Relaxed structures: amorphous Al57Si36Ca7 oxide

A learned potential made each cell by melting and quenching, and DFT then relaxed it at 0 K.

A cell of the glass, with its volume free (Al22Ca3O64Si14), relaxed in r2SCAN+rVV10:
103
Lattice="11.1931 0 0 0 11.1931 0 0 0 11.1931" pbc="T T T"
O 8.427 8.501 0.068
O 7.812 3.793 0.246
O 8.065 0.514 0.302
O 2.69 4.035 0.394
O 7.068 6.634 0.445
Si 9.535 1.238 0.616
O 9.401 6.037 0.706
Si 6.583 0.209 0.917
O 0.218 3.749 1.107
O 4.59 5.656 1.065
O 6.484 9.74 1.135
O 10.68 0.301 1.206
Si 8.518 7.365 1.294
O 1.407 8.348 1.391
Si 1.734 3.474 1.559
O 2.01 1.871 1.737
Al 10.397 4.965 1.737
O 4.072 10.539 1.7
O 9.131 2.23 1.835
Al 6.024 6.177 1.843
Al 7.881 3.482 2.008
O 9.633 8.208 2.199
O 6.26 0.993 2.256
Al 0.524 0.915 2.436
Al 3.128 0.645 2.451
O 6.481 4.584 2.486
Al 0.068 7.824 2.491
O 0.374 6.058 2.612
Al 5.275 9.481 2.607
O 7.66 6.974 2.75
O 5.177 7.579 2.684
O 9.147 4.616 2.918
O 1.707 10.905 2.881
O 2.015 4.154 3.031
Al 1.99 9.226 3.012
O 11.035 1.869 3.626
O 7.522 2.631 3.643
Si 1.545 5.533 3.715
O 3.587 8.986 3.746
O 2.874 6.455 3.822
Al 6.835 0.617 3.91
O 3.809 1.238 3.862
Al 9.324 1.827 3.871
Al 8.401 5.847 3.937
O 0.721 8.492 3.913
O 6.309 10.055 3.88
O 8.558 0.224 3.956
Si 4.136 7.464 3.984
Al 6.322 3.831 4.065
Ca 8.474 9.274 4.261
O 4.761 3.557 4.705
O 7.066 5.195 4.945
O 9.589 6.721 4.926
Si 4.419 2.015 5.081
O 0.753 5.456 5.139
O 5.005 7.186 5.302
O 5.986 1.364 5.385
O 9.251 2.343 5.527
Si 10.62 5.958 5.943
Al 6.089 6.105 6.11
O 3.907 1.764 6.584
O 9.682 4.74 6.554
Si 9.595 3.052 6.852
O 7.81 9.483 6.921
O 7.59 6.544 7.041
Al 5.535 1.603 7.217
O 5.161 5.311 7.321
O 11.026 6.668 7.363
O 10.829 2.636 7.757
O 8.241 3.278 7.782
Al 8.218 5.042 7.876
O 9.296 0.331 8.014
O 6.632 0.525 7.986
Al 7.744 8.05 7.964
Si 7.91 10.747 7.969
O 5.566 2.884 8.446
Si 5.428 4.473 8.666
O 9.417 8.129 8.733
O 0.865 0.245 8.766
Al 10.643 1.233 8.753
Si 10.402 6.801 8.875
Ca 4.11 7.676 9.084
O 6.481 7.831 9.115
O 6.919 4.951 9.223
O 9.258 5.64 9.215
O 2.067 8.917 9.523
O 7.864 10.014 9.484
Ca 7.444 2.178 9.728
O 4.312 4.937 9.716
Si 1.328 10.374 9.854
O 0.162 6.949 10.114
Al 9.452 9.331 10.106
O 9.87 1.744 10.299
O 4.854 9.21 10.44
O 11.081 9.747 10.443
Al 6.636 8.889 10.558
Al 8.003 5.354 10.687
O 2.764 6.637 10.696
Al 1.489 7.831 10.836
O 2.467 11.051 10.808
O 5.521 0.62 10.939
Si 3.571 5.305 11.13
Al 4.137 10.662 11.073

A cell of the glass, with its volume free (Al22Ca2O63Si14), relaxed in r2SCAN+rVV10:
101
Lattice="10.6931 0 0 0 10.6931 0 0 0 10.6931" pbc="T T T"
O 10.331 8.074 0.041
O 4.937 9.704 0.14
O 1.613 6.125 0.381
O 4.487 6.555 0.409
O 2.24 8.567 0.532
O 5.51 4.157 0.583
Si 9.151 3.227 0.719
O 10.196 4.456 0.714
O 6.134 1.096 0.921
Si 1.01 7.622 0.85
O 2.769 3.77 1.144
Si 5.532 5.707 1.228
Si 9.935 0.387 1.256
Al 1.13 4.429 1.257
O 7.74 3.512 1.357
O 9.801 1.953 1.492
Si 5.309 10.498 1.523
O 6.949 6.409 1.615
Al 6.253 2.664 1.757
O 0.734 10.649 1.768
Ca 8.727 7.814 2
O 8.82 10.262 2.064
O 4 0.076 2.374
O 0.486 7.537 2.381
O 6.379 9.733 2.552
O 1.035 3.355 2.692
Al 2.854 2.822 2.765
O 4.759 2.804 2.774
O 5 5.542 2.755
Si 0.988 0.277 3.334
O 7.366 1.782 3.308
Al 7.737 0.025 3.445
Al 6.849 5.99 3.434
O 2.283 1.255 3.636
O 8.574 6.239 3.66
O 10.415 1.024 3.95
Al 4.77 4.245 3.97
O 6.656 4.262 4.006
Al 1.153 7.915 3.993
O 1.681 9.621 3.979
Al 3.486 10.461 4.041
Al 0.084 2.803 4.08
O 9.2 3.538 4.249
O 3.051 3.744 4.24
Al 6.134 8.976 4.219
O 8.194 9.033 4.159
Si 7.684 3.023 4.343
O 2.522 6.944 4.372
O 6.092 7.252 4.415
O 4.354 8.975 4.364
O 0.671 5.078 4.743
Al 9.762 5.821 4.82
Al 4.287 7.221 4.944
Al 2.497 5.258 5.022
O 10.353 7.667 4.994
O 6.46 10.505 5.083
O 4.327 5.456 5.213
Si 9.055 8.625 5.507
O 3.849 0.751 5.575
O 0.907 2.679 5.689
O 7.197 2.569 5.787
Al 2.269 1.54 6.091
O 9.661 10.011 6.066
Al 5.38 0.249 6.428
O 9.571 5.166 6.428
Al 0.49 4.256 6.484
O 1.433 0.106 6.592
O 4.015 7.589 6.614
O 8.198 7.862 6.596
O 2.16 4.861 6.777
O 5.071 3.689 7.11
Si 6.475 2.913 7.211
Si 0.007 10.495 7.205
O 6.104 1.367 7.645
Al 3.485 4.083 7.623
O 2.76 2.328 7.666
O 5.162 9.714 7.723
O 10.052 1.135 7.898
Si 4.753 8.124 7.88
Al 8.903 4.771 8.022
O 7.544 3.708 8.07
O 10.496 3.761 8.123
Al 7.765 7.493 8.27
O 0.045 9.3 8.344
O 6.046 7.361 8.424
Si 10.393 2.335 8.92
O 8.688 6.202 8.901
O 3.543 7.954 9.075
Si 2.612 1.566 9.161
O 3.414 4.849 9.261
O 8.229 8.951 9.272
O 2.66 10.677 9.251
Ca 6.541 0.045 9.423
Si 9.788 9.197 9.644
O 1.133 2.103 9.683
O 9.127 2.6 9.89
O 3.877 2.16 9.95
Al 3.173 6.465 10.034
Al 3.331 9.382 10.16
O 9.829 10.64 10.396
Al 3.968 3.745 10.573

A cell of the glass, with its volume free (Al22Ca3O64Si14), relaxed in r2SCAN+rVV10:
103
Lattice="11.1567 0 0 0 11.1567 0 0 0 11.1567" pbc="T T T"
O 2.55 5.538 0.046
Si 1.488 4.32 0.11
O 1.12 9.983 0.146
O 6.774 5.136 0.152
Al 8.131 9.298 0.228
O 2.168 2.879 0.389
Si 2.594 10.562 0.448
O 9.347 5.745 0.486
O 9.856 9.526 0.499
Al 0.192 8.568 0.583
O 6.419 9.44 0.601
Si 7.82 6.18 0.698
O 3.487 9.415 1.161
O 0.506 4.698 1.327
O 2.483 0.564 1.588
Ca 3.094 7.171 1.616
Si 2.295 2.126 1.835
Al 5.137 9.525 1.772
O 0.753 7.659 1.947
O 7.251 6.504 2.193
O 0.83 2.313 2.625
O 4.52 5.566 2.648
O 5.085 8.016 2.637
O 5.367 10.929 2.717
O 3.433 2.784 2.75
Al 0.394 4.123 2.929
Si 5.793 6.613 2.965
Al 10.863 7.392 3.306
O 9.738 8.699 3.326
Al 3.753 4.276 3.571
O 10.397 5.648 3.621
O 1.882 4.713 3.84
O 10.138 0.156 3.933
O 7.686 10.364 3.877
Al 11.037 1.615 4.049
O 10.304 3.283 4.075
Si 6.151 10.872 4.105
Si 9.241 9.984 4.185
O 6.158 6.408 4.493
O 0.842 7.38 4.73
O 6.039 1.139 4.841
O 5.11 3.863 4.766
Si 9.798 4.658 4.857
O 5.318 9.838 5.063
O 8.255 4.607 5.196
O 1.09 1.706 5.262
Al 6.521 4.931 5.262
Al 1.36 5.658 5.267
Al 5.097 2.301 5.62
Ca 3.04 10.831 5.617
O 9.277 9.357 5.713
O 0.788 9.962 5.923
O 10.964 4.985 6.016
O 2.932 5.786 5.975
Si 1.211 8.423 5.978
O 2.837 8.531 5.999
O 3.41 2.19 6.132
Si 1.83 2.097 6.637
O 7.588 7.393 6.57
Al 5.49 9.5 6.738
O 6.005 5.272 6.918
Al 3.412 7.171 6.945
Si 8.417 8.754 6.916
O 5.117 7.78 7.046
O 10.191 0.688 7.098
O 5.79 2.617 7.172
O 7.203 9.877 7.229
O 0.768 7.599 7.26
O 1.485 3.5 7.405
Si 6.363 6.753 7.404
O 4.311 10.576 7.423
Al 0.377 10.825 7.443
O 1.777 0.749 7.539
Ca 3.797 4.264 7.517
O 9.869 3.175 8.005
Al 11.095 4.395 7.99
O 7.998 1.236 8.202
O 9.204 8.398 8.225
Si 9.658 1.626 8.289
Si 6.65 2.186 8.442
O 3.146 6.503 8.485
O 10.349 5.938 8.583
Al 10.816 7.815 8.608
O 0.042 9.753 8.819
Al 7.169 10.746 8.84
O 6.449 6.633 9.022
Al 4.529 10.831 9.123
O 5.876 0.889 9.169
O 7.134 3.441 9.249
O 5.79 9.514 9.285
O 4.595 4.573 9.552
O 10.251 1.085 9.703
Al 6.283 4.854 9.717
O 0.508 4.412 9.957
Al 3.739 6.028 10.02
O 8.382 10.344 9.98
Al 10.231 10.548 10.116
O 3.324 11.075 10.275
Al 10.516 5.792 10.358
O 0.039 7.458 10.367
Al 6.017 8.073 10.352
O 4.593 7.263 10.907
O 7.73 7.606 10.974

A cell of the glass, with its volume free (Al22Ca3O64Si14), relaxed in r2SCAN+rVV10:
103
Lattice="10.812 0 0 0 10.812 0 0 0 10.812" pbc="T T T"
O 1.24 10.396 0.027
Si 10.409 10.58 0.132
O 8.969 6.41 0.389
O 8.927 3.826 0.56
O 3.091 4.414 0.578
O 4.791 7.535 0.944
Al 1.886 9.173 1.049
O 7.571 1.104 1.143
O 0.774 3.147 1.156
Ca 6.581 3.233 1.171
Si 6.173 0.301 1.366
O 10.178 0.134 1.669
Si 10.085 3.541 1.703
O 3.5 9.699 1.709
Si 4.787 8.709 2.025
O 5.237 1.424 2.121
Si 3.365 4.739 2.139
O 6.115 9.639 2.075
Al 9.093 6.468 2.161
Al 8.867 0.922 2.367
O 4.912 5.204 2.367
O 10.204 5 2.459
O 2.239 5.742 2.634
O 7.413 6.374 2.554
O 9.446 2.52 2.729
O 1.385 9.072 2.744
O 3.252 3.246 2.936
O 10.292 7.331 3.049
Si 6.251 5.543 3.269
O 6.845 4.014 3.407
Al 0.672 5.895 3.429
O 7.896 0.169 3.547
O 4.322 8.368 3.596
Al 2.887 9.638 3.562
Al 4.449 1.743 3.664
O 3.303 0.475 4.091
Al 2.024 3.089 4.224
Al 0.401 8.493 4.161
O 5.884 6.379 4.647
O 6.037 1.591 4.698
O 1.144 4.495 4.687
Si 6.944 0.15 4.809
O 1.069 1.79 4.869
Al 7 3.105 4.899
O 1.04 6.936 4.852
O 10.068 9.499 5.009
O 5.906 9.789 4.989
O 1.996 9.201 5.092
Al 5.401 8.142 5.17
O 3.566 2.62 5.251
O 8.494 2.874 5.718
Al 2.595 1.094 5.79
O 5.915 4.11 5.836
Al 1.668 5.704 5.895
O 7.971 0.215 6.063
O 3.389 5.311 6.264
Al 6.643 5.877 6.344
Si 9.433 10.237 6.26
Al 4.292 3.793 6.366
O 3.944 7.937 6.407
Al 0.246 2.191 6.469
O 8.27 5.338 6.493
O 6.563 7.697 6.547
Si 2.705 9.075 6.558
O 3.21 10.579 6.757
O 10.3 0.658 6.915
Si 8.622 3.857 7.048
O 1.832 1.968 7.204
O 10.278 3.621 7.286
O 1.154 5.962 7.494
Al 4.119 6.442 7.479
O 9.005 9.295 7.5
O 5.62 5.578 7.845
Al 7.398 8.613 7.837
O 1.762 8.707 7.814
O 4.392 3.258 8.018
O 7.472 3.187 8.081
O 6.522 10.142 8.302
Ca 8.305 0.897 8.501
Al 10.794 5.17 8.54
Ca 1.49 0.335 8.709
O 4.199 0.722 8.86
Al 6.074 4.064 8.87
Al 1.567 7.303 8.913
O 9.11 4.946 8.958
O 3.288 6.575 8.976
O 7.754 7.595 9.154
Si 5.219 10.298 9.246
Si 4.093 2.267 9.302
O 10.726 6.921 9.299
O 4.417 8.93 9.29
O 0.99 4.389 9.702
O 10.096 0.823 9.767
Al 9.288 7.713 9.902
O 2.623 2.335 10.028
O 5.371 2.837 10.114
O 6.847 4.856 10.301
Al 3.855 7.637 10.292
Si 8.431 5.074 10.385
O 2.144 7.897 10.679
O 9.695 9.155 10.702
O 5.696 10.802 10.689
Si 1.818 3.587 10.755

A cell of the glass, with its volume free (Al22Ca3O62Si13), relaxed in r2SCAN+rVV10:
100
Lattice="10.8525 0 0 0 10.8525 0 0 0 10.8525" pbc="T T T"
O 2.525 2.163 0.172
O 5.078 0.275 0.306
O 7.834 5.144 0.296
Al 4.312 1.888 0.469
O 3.888 6.896 0.505
Al 2.124 6.26 0.649
O 5.927 3.132 0.673
O 10.426 9.028 0.911
O 8.3 0.188 1.021
Si 0.946 2.126 1.045
O 0.254 0.727 1.106
O 5.719 8.805 1.192
Al 6.86 4.462 1.543
Al 9.885 10.482 1.631
Al 5.061 7.282 1.782
O 4.368 1.747 2.243
O 5.703 5.663 2.155
Ca 6.311 0.159 2.324
O 1.54 6.037 2.299
O 1.159 2.851 2.407
O 7.831 3.835 2.845
O 9.793 6.37 3.166
O 9.583 10.508 3.446
Si 0.497 5.913 3.489
O 4.993 7.588 3.522
Si 3.763 1.885 3.721
O 2.313 1.013 3.822
O 1.089 9.459 3.772
O 7.237 1.581 3.961
Al 5.648 5.814 4
O 3.681 9.671 3.976
Al 1.192 2.721 4.136
O 3.127 3.35 4.124
Si 7.143 3.258 4.181
O 0.346 4.433 4.244
O 7.229 6.435 4.222
O 5.712 3.973 4.333
Al 8.952 0.998 4.385
Si 8.758 6.686 4.392
O 6.236 9.924 4.4
Si 2.272 10.306 4.42
Si 4.982 8.889 4.544
O 10.207 2.194 4.569
Al 10.456 9.304 4.59
O 4.768 1.264 4.783
O 0.868 6.909 4.76
O 8.976 8.273 4.768
Al 9.767 3.871 5.234
Al 6.293 0.619 5.437
O 4.483 5.824 5.359
O 8.081 3.337 5.512
Al 3.829 4.189 5.562
O 9.24 5.692 5.604
O 8.155 0.184 5.785
O 1.579 2.491 5.92
O 2.031 10.452 5.999
O 4.964 8.454 6.078
O 2.153 5.079 6.249
Al 8.443 9.306 6.222
Si 1.439 6.585 6.26
O 10.223 9.588 6.387
Al 4.202 6.994 6.641
O 2.555 7.672 6.582
O 4.225 3.28 6.908
Al 1.827 1.085 6.952
O 10.333 3.946 6.978
O 6.146 1.187 7.101
Al 1.258 3.773 7.058
Al 9.713 5.626 7.324
O 0.295 6.561 7.382
O 7.645 8.402 7.383
Ca 8.542 1.865 7.542
O 0.282 1.009 7.717
Al 4.609 1.841 7.725
O 3.258 0.748 7.909
Ca 2.777 9.377 8.118
Al 10.503 10.309 8.06
O 4.254 6.483 8.256
O 8.562 5.615 8.549
O 1.883 3.316 8.557
O 8.968 10.751 8.758
O 6.423 4.343 9.141
Al 7.764 8.338 9.083
O 0.624 9.34 9.156
O 4.842 2.275 9.518
O 7.512 1.941 9.677
Si 7.435 5.53 9.655
O 6.58 6.984 9.707
Al 4.704 7.11 9.733
O 9.317 7.965 9.711
O 4.452 8.889 9.669
Si 6.27 2.946 9.918
O 6.902 9.741 9.892
Si 1.84 3.492 10.113
Al 8.025 0.299 10.153
Si 10.775 8.351 10.336
O 1.032 7.2 10.56
O 0.364 3.142 10.742
O 2.525 4.786 10.691
Si 5.453 9.653 10.669

A cell of the glass, with its volume free (Al22Ca2O63Si14), relaxed in r2SCAN+rVV10:
101
Lattice="10.6691 0 0 0 10.6691 0 0 0 10.6691" pbc="T T T"
O 6.201 6.373 0.034
O 0.442 4.425 0.119
Al 0.372 8.496 0.116
Al 3.332 3.131 0.177
O 10.091 10 0.195
O 6.761 3.667 0.337
O 9.091 1.691 0.619
Si 10.441 0.791 0.832
Al 5.626 4.897 0.936
Al 2.856 8.896 0.868
O 4.214 7.833 1.02
O 8.16 7.909 1.01
Si 4.691 0.739 1.119
O 3.355 10.533 1.051
O 4.349 2.314 1.407
Al 8.097 2.973 1.446
O 2.426 3.78 1.548
Si 0.844 4.269 1.674
O 1.316 8.649 1.668
O 8.758 4.496 1.933
O 5.45 0.207 2.461
O 0.37 0.488 2.459
O 0.222 2.978 2.521
O 5.026 4.846 2.546
O 7.384 1.931 2.621
O 0.766 5.53 2.639
Al 8.409 8.349 2.622
O 7.851 9.951 2.84
Al 3.59 3.321 2.985
Si 6.941 0.514 3.185
Al 0.829 9.433 3.164
Si 0.88 1.821 3.448
O 10.022 8.55 3.402
O 2.492 1.92 3.474
Al 8.516 5.19 3.484
O 8.204 6.944 3.713
O 2.957 4.79 3.998
Al 4.475 5.63 4.015
O 4.877 2.706 4.186
O 7.345 4.122 4.18
Ca 4.01 0.36 4.313
Al 1.265 5.424 4.347
O 2.223 9.541 4.257
O 4.596 7.294 4.358
O 9.843 5.396 4.708
Al 9.844 7.295 4.673
O 6.592 0.579 4.77
O 0.316 1.671 4.925
Si 6.138 3.41 4.894
O 1.029 7.105 4.893
O 5.377 4.852 5.543
Al 1.726 8.506 5.669
O 0.128 9.545 5.726
Si 4.69 7.954 5.814
O 5.041 9.516 5.787
O 1.222 4.516 5.865
O 7.732 8.992 6.245
Al 6.592 10.262 6.216
O 6.67 2.683 6.258
O 9.376 3.408 6.497
Al 9.473 5.246 6.486
O 9.455 7.149 6.478
Al 10.533 1.932 6.576
O 3.249 7.872 6.57
Si 6.205 5.569 6.824
O 5.708 7.087 6.758
O 7.74 5.246 6.861
O 8.889 1.134 7.017
Si 8.078 2.554 7.042
Si 0.203 9.758 7.302
Si 1.345 4.44 7.427
Si 8.542 8.206 7.364
O 1.372 8.679 7.572
O 0.705 0.574 7.768
O 0.979 2.873 7.782
O 6.377 0.052 7.966
O 10.662 5.245 7.994
O 2.662 5.005 8.107
O 9.53 9.349 8.115
O 5.722 4.888 8.28
Al 2.912 8.422 8.428
O 7.76 2.766 8.616
O 7.801 7.591 8.625
O 3.849 9.921 8.572
Al 4.098 5.348 8.936
Al 1.569 1.664 8.988
Si 5.311 10.263 9.114
O 4.129 7.12 9.15
Ca 8.334 0.433 9.325
O 3.109 2.283 9.392
Al 7.17 4.213 9.357
O 8.486 5.293 9.726
Al 10.239 5.441 9.724
O 5.888 8.922 9.88
O 2.001 8.539 10.003
Al 8.213 7.029 10.239
O 10.161 7.131 10.165
O 5.514 0.676 10.359
Si 5.149 7.598 10.418
O 4.248 4.605 10.496
O 0.911 1.428 10.576
